Relaxed structures from a DFT study of the etch step (*NH)2(*O)Si(OH) + H2O(g) → (*NH)(*O)Si(OH)2 + *NH2 (H2O breaking the Si-N back bond) on amorphous Si2N2O with 1.7 NH2, 3.4 OH and 3.4 NH per nm²

They can include metastable forms, forms that only their symmetry keeps from distorting, and reference structures, such as a clean host or a free molecule. Many lattices were held, and may come from another functional. Learned potentials proposed many of the starting structures, and made any amorphous part.

A slab (26 H, 38 N, 19 O and 35 Si atoms), relaxed in r2SCAN+rVV10 with the first 43 atoms held:
118
Lattice="10.922 0 0 0.0679 10.7905 0 0 0 27.5" pbc="T T F"
H 0.708 9.594 6
H 10.115 7.177 6.79
N 0.896 10.101 6.853
H 7.609 5.787 6.981
H 4.85 7.588 7.139
H 3.106 3.447 7.18
H 0.412 4.178 7.151
H 6.426 8.573 7.28
H 3.903 5.499 7.486
H 7.761 3.693 7.649
O 9.733 1.228 7.785
H 4.053 0.94 7.923
N 7.094 8.241 7.956
Si 10.594 10.637 7.956
N 2.712 3.195 8.079
Si 4.576 6.609 8.206
Si 7.427 6.565 8.23
Si 10.137 7.73 8.165
N 9.49 9.339 8.226
N 7.232 0.273 8.261
Si 1.631 9.395 8.302
H 3.095 9.39 8.338
N 7.762 3.069 8.437
Si 1.142 3.917 8.402
H 6.286 0.528 8.525
Si 8.35 1.501 8.583
N 0.922 7.84 8.628
Si 3.59 1.934 8.909
Si 7.85 9.495 8.861
N 6.018 6.035 9.082
N 8.939 6.819 9.06
N 0.775 10.541 9.269
N 3.588 7.161 9.469
O 0.424 2.97 9.571
N 1.164 5.246 9.554
Si 1.85 6.815 9.665
O 4.874 2.335 9.835
O 2.588 1.441 10.069
Si 8.107 3.356 10.133
N 8.503 1.684 10.305
N 9.365 4.446 10.44
Si 9.002 6.091 10.548
Si 0.161 4.258 10.594
Si 1.466 0.427 10.612
N 7.658 9.67 10.613
Si 6.158 5.461 10.716
N 6.689 3.831 10.951
Si 3.835 7.158 11.189
Si 7.777 0.545 11.265
Si 5.573 2.567 11.285
N 7.502 6.341 11.342
O 10.332 6.605 11.303
O 2.446 10.008 11.274
N 2.103 7.233 11.351
O 4.786 5.865 11.487
N 0.452 1.019 11.906
N 6.282 1.123 11.982
Si 1.803 8.75 12.076
N 0.139 9.081 12.107
O 4.409 8.341 12.153
O 4.579 3.349 12.272
N 0.385 4.007 12.345
Si 7.963 9.222 12.316
N 8.812 10.732 12.542
Si 10.414 7.615 12.587
Si 10.477 10.593 12.701
Si 0.827 2.416 12.873
Si 7.949 6.445 12.981
N 8.81 7.92 12.966
N 2.443 2.284 13.34
Si 5.91 0.185 13.447
N 6.63 9.348 13.406
Si 3.705 3.389 13.602
N 8.886 5.158 13.639
Si 10.628 5.038 13.725
N 0.332 6.687 13.742
N 2.328 8.605 13.721
Si 3.987 8.977 13.651
N 4.284 10.693 13.688
O 3.4 4.88 14.145
N 6.804 6.478 14.229
O 10.921 2.123 14.277
O 10.721 10.438 14.335
Si 3.243 1.135 14.375
O 6.784 3.677 14.638
O 6.567 0.971 14.748
Si 6.446 8.112 14.69
Si 1.423 7.56 14.775
N 4.373 2.398 14.857
Si 7.628 5.057 14.882
N 4.796 8.318 14.992
Si 0.354 0.85 15.235
Si 6.02 2.41 15.32
N 0.078 4.541 15.311
N 2.041 0.638 15.489
H 10.857 8.996 15.546
H 0.291 3.598 15.571
H 4.297 7.66 15.576
H 0.647 5.184 15.843
Si 3.329 5.205 15.756
N 2.394 6.618 15.847
O 0.602 8.402 15.919
O 7.413 8.41 15.984
H 2.309 10.623 16.077
H 7.377 9.315 16.307
O 4.818 5.474 16.38
N 8.109 5.162 16.519
H 3.03 3.16 16.557
O 2.612 4.028 16.636
H 9.105 4.96 16.606
H 9.598 0.968 16.681
O 10.56 0.953 16.684
H 2.229 6.946 16.795
H 5.196 4.727 16.871
H 7.935 6.076 16.926
N 6.23 2.643 16.994
H 7.001 3.233 17.292
H 5.946 1.98 17.697

A slab (26 H, 38 N, 19 O and 35 Si atoms), relaxed in r2SCAN+rVV10 with the first 43 atoms held:
118
Lattice="10.922 0 0 0.0679 10.7905 0 0 0 27.5" pbc="T T F"
H 0.708 9.594 6
H 10.115 7.177 6.79
N 0.896 10.101 6.853
H 7.608 5.787 6.981
H 4.85 7.588 7.139
H 3.106 3.447 7.18
H 0.412 4.178 7.15
H 6.426 8.573 7.28
H 3.903 5.499 7.486
H 7.761 3.693 7.649
O 9.733 1.228 7.785
H 4.053 0.94 7.923
N 7.094 8.241 7.956
Si 10.594 10.637 7.956
N 2.712 3.195 8.079
Si 4.576 6.609 8.206
Si 7.427 6.565 8.23
Si 10.137 7.73 8.165
N 9.49 9.339 8.226
N 7.232 0.273 8.261
Si 1.631 9.395 8.302
H 3.095 9.39 8.338
N 7.762 3.068 8.436
Si 1.142 3.917 8.402
H 6.286 0.528 8.525
Si 8.35 1.5 8.583
N 0.922 7.84 8.628
Si 3.59 1.934 8.909
Si 7.85 9.495 8.861
N 6.018 6.035 9.082
N 8.939 6.819 9.06
N 0.775 10.541 9.269
N 3.588 7.161 9.469
O 0.424 2.97 9.571
N 1.164 5.246 9.554
Si 1.85 6.815 9.665
O 4.874 2.335 9.835
O 2.588 1.441 10.069
Si 8.107 3.356 10.133
N 8.503 1.684 10.304
N 9.365 4.446 10.44
Si 9.002 6.091 10.548
Si 0.161 4.258 10.594
Si 1.464 0.43 10.613
N 7.658 9.663 10.612
Si 6.155 5.459 10.715
N 6.689 3.829 10.952
Si 3.835 7.166 11.191
Si 7.777 0.54 11.259
Si 5.573 2.564 11.284
N 7.502 6.331 11.347
O 10.328 6.608 11.305
O 2.442 10.01 11.277
N 2.104 7.239 11.351
O 4.788 5.871 11.489
N 0.451 1.025 11.903
N 6.277 1.114 11.964
Si 1.801 8.754 12.081
N 0.134 9.083 12.111
O 4.41 8.348 12.158
O 4.588 3.353 12.275
N 0.393 4.011 12.342
Si 7.964 9.22 12.319
N 8.813 10.73 12.536
Si 10.405 7.618 12.589
Si 10.477 10.6 12.701
Si 0.831 2.417 12.876
Si 7.935 6.429 12.988
N 8.797 7.909 12.977
N 2.448 2.281 13.341
Si 5.916 0.195 13.444
N 6.636 9.353 13.413
Si 3.701 3.394 13.597
Si 10.66 5.047 13.72
N 8.907 5.162 13.658
N 0.337 6.699 13.735
N 2.331 8.619 13.727
Si 3.994 8.991 13.656
N 4.29 10.708 13.701
O 3.341 4.888 14.105
N 6.794 6.456 14.249
O 10.919 2.131 14.275
O 10.73 10.45 14.33
Si 3.251 1.152 14.397
O 6.597 1.006 14.699
Si 6.484 8.144 14.713
O 6.776 3.726 14.811
Si 1.407 7.589 14.778
N 4.382 2.43 14.864
Si 7.707 5.057 14.925
N 4.821 8.325 14.985
Si 0.35 0.86 15.242
N 0.129 4.557 15.302
Si 6.028 2.382 15.367
H 5.413 5.867 15.403
N 2.039 0.663 15.503
H 10.833 9.029 15.533
H 0.216 3.601 15.587
Si 3.35 5.267 15.707
H 4.306 7.782 15.663
H 0.768 5.149 15.812
N 2.359 6.639 15.848
O 0.56 8.419 15.91
O 7.424 8.456 16.006
H 2.314 10.69 16.14
O 4.896 5.525 16.159
H 7.897 7.676 16.34
N 8.302 5.401 16.481
H 3.168 3.275 16.633
H 9.302 5.221 16.552
H 9.587 0.885 16.694
O 10.547 0.955 16.683
O 2.74 4.138 16.71
H 2.153 6.912 16.804
N 6.327 2.268 17.037
H 7.813 5.024 17.281
H 6.227 1.369 17.486
H 6.01 3.009 17.647
